Relaxed point defects in Cu2In2MgS5 (C2221)

Each is one defect in a periodic cell, named by the atoms that it adds and removes. Nearby atoms may have rearranged, and its site needn't be the most stable one. Unless it was free, the lattice is the bulk crystal's, which may come from another functional.

In in place of one S atom (Cu16In17Mg8S39, charge +2, atomic moments summing to 0.7 μB), relaxed in r2SCAN+rVV10:
80
Lattice="0 11.0832 0 0 5.5416 -11.0491 -13.8769 2.7708 5.5245" pbc="T T T"
S -2.716 12.465 -9.8
S -2.773 6.924 -9.742
S -0.003 15.069 -9.672
In -1.368 5.479 -8.261
In -4.118 13.851 -8.293
In -4.171 8.363 -8.217
In -1.463 11.052 -8.155
S -8.357 9.627 -6.991
S -8.362 15.204 -6.981
S -0.015 12.653 -6.904
S -5.515 6.854 -6.817
S -0.048 7.071 -6.847
S -5.516 12.424 -6.84
S -2.769 15.244 -6.731
S -2.862 9.715 -6.603
In -12.39 13.85 -5.668
In -12.511 8.247 -5.554
In -9.697 11.144 -5.597
Cu -4.139 5.553 -5.513
Mg -6.947 8.319 -5.512
Cu -1.421 8.342 -5.492
Mg -6.933 13.892 -5.527
Cu -1.377 13.874 -5.522
In -9.75 16.641 -5.526
Cu -4.222 11.146 -5.44
S -2.751 6.915 -4.28
S -2.758 12.504 -4.296
S -5.528 9.764 -4.172
In -13.85 11.9 -4.159
S -5.515 15.351 -4.202
S -0.003 3.991 -4.135
S -8.414 7.037 -4.062
S -11.122 9.716 -4.08
S -8.375 12.566 -4.086
S -11.147 15.255 -4.016
Mg -6.96 5.582 -2.753
In -1.355 5.558 -2.759
In -4.113 8.317 -2.751
Cu -9.783 8.364 -2.762
Mg -6.953 11.115 -2.755
In -1.407 11.071 -2.801
Cu -9.747 13.903 -2.812
In -4.157 13.884 -2.774
Cu -12.498 16.619 -2.753
Cu -12.213 10.741 -2.441
S -11.147 6.943 -1.555
S -11.12 12.5 -1.564
S -8.383 4.094 -1.465
S -8.387 9.649 -1.457
S -5.484 6.862 -1.308
S -5.494 12.418 -1.309
S -2.757 4.18 -1.206
S -2.731 9.711 -1.213
Cu -1.662 2.439 -0.301
Mg -6.932 2.802 -0.008
In -9.749 5.557 -0.025
Cu -4.122 5.592 0.042
In -12.471 8.287 0.043
Mg -6.907 8.346 -0.025
Cu -1.38 8.293 -0.015
In -9.728 11.113 0.004
Cu -4.12 11.105 -0.011
In -12.517 13.88 -0.008
S -5.488 4.241 1.313
S -5.472 9.791 1.308
S -8.339 7.004 1.399
S -13.875 12.32 1.375
S -8.364 12.564 1.441
S -11.11 4.149 1.509
S -11.122 9.732 1.526
Cu -9.728 2.788 2.745
Cu -12.44 5.56 2.723
Mg -6.933 5.557 2.749
Cu -9.658 8.373 2.673
Cu -12.491 11.114 2.75
Mg -6.927 11.104 2.748
S -11.008 6.944 3.832
S -11.107 12.485 3.96
S -13.83 4.318 4.1
S -13.857 9.884 4.121

In in place of one S atom (Cu16In17Mg8S39, charge -2, atomic moments summing to 0.4 μB), loosely relaxed in r2SCAN+rVV10:
80
Lattice="0 11.0832 0 0 5.5416 -11.0491 -13.8769 2.7708 5.5245" pbc="T T T"
S -2.743 6.916 -9.791
S -2.738 12.402 -9.785
S -0.022 9.525 -9.689
S -0.053 15.055 -9.639
In -1.317 5.586 -8.261
In -4.127 8.319 -8.301
In -4.081 13.818 -8.276
Mg -6.948 11.029 -8.227
In -1.294 11.073 -8.227
S -8.333 9.438 -7.093
S -8.389 15.237 -7.036
S -5.483 6.817 -6.869
S -2.78 9.699 -6.755
S -5.523 12.425 -6.801
S -2.668 15.191 -6.762
Cu -4.034 5.542 -5.598
In -12.549 8.214 -5.602
Cu -1.371 8.319 -5.569
Cu -1.312 13.726 -5.56
Mg -6.834 14.083 -5.588
In -9.75 16.727 -5.615
Mg -6.91 8.296 -5.544
In -9.583 10.991 -5.516
Cu -4.17 11.065 -5.51
In -12.442 13.779 -5.538
S -2.707 6.909 -4.321
S -2.78 12.457 -4.304
S -0.04 3.986 -4.183
S -5.394 4.342 -4.187
S -5.488 9.724 -4.167
S -8.366 7.012 -4.086
S -11.152 9.496 -4.11
S -0.135 9.495 -4.057
S -11.272 15.477 -4.125
In -8.417 12.809 -3.783
Cu -12.392 11.038 -2.955
In -1.356 5.518 -2.759
Mg -6.939 5.578 -2.771
In -4.06 8.264 -2.758
In -4.141 13.832 -2.767
Cu -9.737 8.318 -2.729
In -1.421 11.066 -2.747
Cu -9.99 14.571 -2.557
Cu -12.601 16.63 -2.618
Mg -6.847 10.884 -2.514
S -10.585 12.424 -2.44
S -11.154 6.942 -1.504
S -0.066 1.521 -1.367
S -13.79 9.944 -1.425
S -8.363 4.312 -1.287
S -5.508 6.883 -1.295
S -0.018 7.022 -1.339
S -8.486 9.607 -1.288
S -13.739 15.194 -1.253
S -2.773 4.152 -1.239
S -2.773 9.667 -1.176
S -5.425 12.396 -1.218
In -10.114 11.344 -0.132
Cu -1.42 2.775 0.006
Cu -4.142 5.538 -0.006
In -12.52 8.345 0.02
Mg -6.993 8.294 0.049
Cu -1.394 8.26 0.025
In -12.168 13.405 0.021
Mg -6.962 13.86 -0.02
Cu -4.113 11.039 0.088
In -9.861 5.656 0.183
S -5.511 4.229 1.308
S -5.499 9.717 1.35
S -8.39 12.502 1.324
S -11.138 9.656 1.547
S -11.2 4.177 1.568
S -8.346 7.013 1.574
Cu -9.782 2.727 2.619
Cu -12.579 10.997 2.72
Mg -6.969 11.125 2.673
Cu -12.584 5.532 2.76
Cu -9.822 8.292 2.817
S -11.176 12.441 3.858
S -11.165 6.842 3.969

In in place of one Cu atom (Cu15In17Mg8S40, charge +2), relaxed in r2SCAN+rVV10:
80
Lattice="0 11.0832 0 0 5.5416 -11.0491 -13.8769 2.7708 5.5245" pbc="T T T"
S -2.736 6.93 -9.855
S -2.778 12.481 -9.841
In -1.433 5.449 -8.37
In -4.206 8.247 -8.377
In -1.308 11.165 -8.379
In -4.156 13.85 -8.286
S -8.38 9.625 -6.98
S -8.385 15.171 -6.973
S -2.853 9.801 -6.862
S -0.009 12.651 -6.898
S -5.515 6.854 -6.84
S -5.518 12.395 -6.839
S -2.758 15.231 -6.753
Cu -4.182 5.499 -5.57
In -12.474 8.312 -5.53
Mg -6.96 8.313 -5.53
In -1.379 8.312 -5.526
In -9.752 11.084 -5.537
Cu -4.181 11.13 -5.479
In -12.449 13.854 -5.529
Mg -6.957 13.855 -5.531
Cu -1.396 13.857 -5.527
In -9.753 16.625 -5.521
S -2.756 12.478 -4.303
S -0.008 3.976 -4.157
S -2.854 6.822 -4.193
S -5.513 9.768 -4.216
S -13.875 12.318 -4.168
S -5.518 15.311 -4.217
S -13.852 17.833 -4.164
S -8.382 7.002 -4.079
S -8.385 12.54 -4.086
S -11.114 9.691 -3.992
S -11.124 15.241 -3.979
Mg -6.962 5.544 -2.772
Cu -9.739 8.313 -2.761
Cu -12.464 11.115 -2.829
Mg -6.965 11.092 -2.769
Cu -9.744 13.851 -2.772
In -4.157 13.856 -2.768
Cu -12.494 16.618 -2.762
In -1.308 5.459 -2.674
In -4.208 8.373 -2.676
In -1.433 11.176 -2.684
S -11.109 6.91 -1.556
S -11.12 12.456 -1.557
S -8.377 9.624 -1.452
S -13.778 9.747 -1.483
S -8.378 15.16 -1.463
S -5.526 6.845 -1.297
S -5.505 12.385 -1.321
S -2.781 4.144 -1.215
S -2.739 9.696 -1.202
In -12.402 13.936 -0.07
Cu -1.376 2.783 -0.016
In -9.719 5.542 -0.004
Cu -4.146 5.542 -0.002
Mg -6.952 8.324 0.013
Cu -1.377 8.305 0.011
In -9.737 11.085 -0.004
Cu -4.142 11.084 -0.003
Mg -6.95 13.844 -0.022
In -12.401 8.23 0.059
S -5.523 4.235 1.293
S -5.504 9.779 1.314
S -8.378 12.545 1.443
S -11.11 4.17 1.545
S -8.38 7.008 1.455
S -11.119 9.709 1.544
S -13.778 12.422 1.476
Cu -9.74 2.772 2.758
Cu -12.494 5.546 2.752
Mg -6.96 5.542 2.761
Cu -9.745 8.317 2.768
Cu -12.462 11.043 2.819
Mg -6.966 11.077 2.757
S -11.124 6.923 3.969
S -11.116 12.473 3.98
S -13.851 4.336 4.157
S -13.876 9.851 4.161

In in place of one Cu atom (Cu15In17Mg8S40, charge +1, atomic moments summing to 0.7 μB), relaxed in r2SCAN+rVV10:
80
Lattice="0 11.0832 0 0 5.5416 -11.0491 -13.8769 2.7708 5.5245" pbc="T T T"
S -2.783 12.499 -9.867
S -2.747 6.917 -9.84
In -1.407 5.444 -8.369
In -4.197 8.275 -8.374
In -1.335 11.17 -8.375
In -4.153 13.845 -8.294
S -8.366 9.622 -6.981
S -8.389 15.175 -6.97
S -2.895 9.845 -6.889
S -0.008 12.654 -6.901
S -5.516 6.858 -6.848
S -5.536 12.41 -6.843
S -2.762 15.228 -6.761
Cu -4.19 5.489 -5.579
In -12.477 8.312 -5.53
Mg -6.947 8.313 -5.528
In -1.374 8.319 -5.532
In -9.749 11.082 -5.547
Cu -4.194 11.142 -5.478
In -12.455 13.854 -5.529
Mg -6.969 13.854 -5.53
Cu -1.399 13.856 -5.527
In -9.749 16.631 -5.508
S -2.761 12.479 -4.299
S -0.007 3.971 -4.154
S -2.884 6.784 -4.174
S -5.513 9.768 -4.21
S -13.873 12.326 -4.155
S -5.534 15.299 -4.219
S -13.848 17.814 -4.184
S -8.366 7.006 -4.071
S -8.387 12.534 -4.085
S -11.1 9.692 -4.002
S -11.119 15.236 -3.976
Mg -6.951 5.543 -2.765
Cu -9.738 8.314 -2.76
Cu -12.461 11.115 -2.828
Mg -6.965 11.087 -2.77
Cu -9.746 13.846 -2.77
In -4.154 13.862 -2.765
Cu -12.493 16.619 -2.763
In -1.331 5.455 -2.68
In -4.193 8.348 -2.686
In -1.405 11.182 -2.688
S -11.088 6.894 -1.557
S -11.128 12.464 -1.55
S -13.744 9.705 -1.519
S -8.37 15.154 -1.469
S -8.381 9.631 -1.446
S -5.543 6.853 -1.283
S -5.51 12.381 -1.325
S -2.784 4.127 -1.193
S -2.746 9.71 -1.218
Cu -1.379 2.778 0.016
In -9.699 5.543 -0.002
Cu -4.149 5.542 -0.004
In -12.413 8.223 0.036
Mg -6.955 8.332 0.018
Cu -1.377 8.311 -0.019
In -9.756 11.085 -0.001
Cu -4.142 11.085 -0.004
Mg -6.956 13.833 -0.027
In -12.412 13.944 -0.045
S -5.545 4.231 1.273
S -5.509 9.784 1.315
S -8.38 12.538 1.443
S -11.085 4.185 1.55
S -8.371 7.015 1.465
S -11.125 9.697 1.541
S -13.74 12.459 1.517
Cu -9.737 2.77 2.761
Cu -12.494 5.541 2.753
Mg -6.953 5.539 2.756
Cu -9.749 8.32 2.77
Cu -12.457 11.043 2.819
Mg -6.965 11.077 2.762
S -11.123 6.924 3.968
S -11.103 12.47 3.991
S -13.873 9.841 4.15
S -13.85 4.355 4.181

In in place of one Mg atom (Cu16In17Mg7S40, charge +1), loosely relaxed in r2SCAN+rVV10:
80
Lattice="0 11.0832 0 0 5.5416 -11.0491 -13.8769 2.7708 5.5245" pbc="T T T"
S -2.74 6.911 -9.838
S -2.749 12.458 -9.832
S -0.003 9.534 -9.667
In -1.358 5.539 -8.286
In -4.061 8.345 -8.329
In -1.358 11.092 -8.289
In -4.1 13.849 -8.29
S -8.406 9.642 -6.992
S -8.37 15.175 -6.968
S -5.469 6.84 -6.859
S 0.001 7.088 -6.904
S 0.001 12.632 -6.902
S -5.502 12.398 -6.842
S -2.746 15.244 -6.75
S -2.742 9.703 -6.747
In -9.813 16.59 -5.558
Cu -4.116 5.527 -5.512
In -12.522 8.314 -5.528
In -6.934 8.312 -5.527
Cu -1.374 8.314 -5.526
In -9.812 11.119 -5.493
Cu -4.121 11.094 -5.538
In -12.522 13.854 -5.526
Mg -6.93 13.854 -5.528
Cu -1.38 13.855 -5.525
S -2.739 6.919 -4.308
S -2.747 12.462 -4.307
S -5.469 9.783 -4.194
S -5.501 15.309 -4.212
S -8.409 6.984 -4.059
S 0.001 9.538 -4.147
S -8.37 12.536 -4.084
S -13.876 17.845 -4.145
S -11.138 9.686 -3.983
S -11.133 15.226 -3.979
In -1.356 5.531 -2.764
Cu -12.505 11.083 -2.76
In -1.359 11.087 -2.769
Cu -9.743 13.849 -2.762
In -4.099 13.856 -2.765
Cu -12.505 16.62 -2.763
Mg -6.921 5.519 -2.744
Cu -9.766 8.322 -2.743
In -4.061 8.274 -2.724
Mg -6.962 11.1 -2.739
S -8.382 4.09 -1.451
S -11.132 6.925 -1.543
S -11.13 12.473 -1.546
S -0.001 1.553 -1.383
S -0.003 7.092 -1.385
S -8.379 9.629 -1.445
S -5.51 6.864 -1.312
S -5.495 12.4 -1.324
S -2.749 4.165 -1.225
S -2.742 9.715 -1.218
Cu -1.382 2.775 -0.002
In -9.768 5.543 0
Cu -4.14 5.541 -0.003
In -12.502 8.315 -0.002
Mg -6.941 8.319 0.008
Cu -1.381 8.313 0.001
In -9.782 11.084 -0.001
Cu -4.14 11.084 -0.002
Mg -6.939 13.848 -0.015
In -12.505 13.853 -0.003
S -5.507 4.217 1.308
S -5.495 9.765 1.319
S -13.873 6.763 1.374
S -8.376 12.54 1.44
S -11.133 4.158 1.54
S -8.382 6.997 1.45
S -11.13 9.693 1.544
Cu -9.762 2.765 2.739
Mg -6.92 5.564 2.738
Mg -6.962 11.067 2.734
Cu -12.505 5.546 2.762
Cu -9.744 8.321 2.765
Cu -12.504 11.084 2.758
S -11.134 6.939 3.977
S -11.135 12.482 3.978
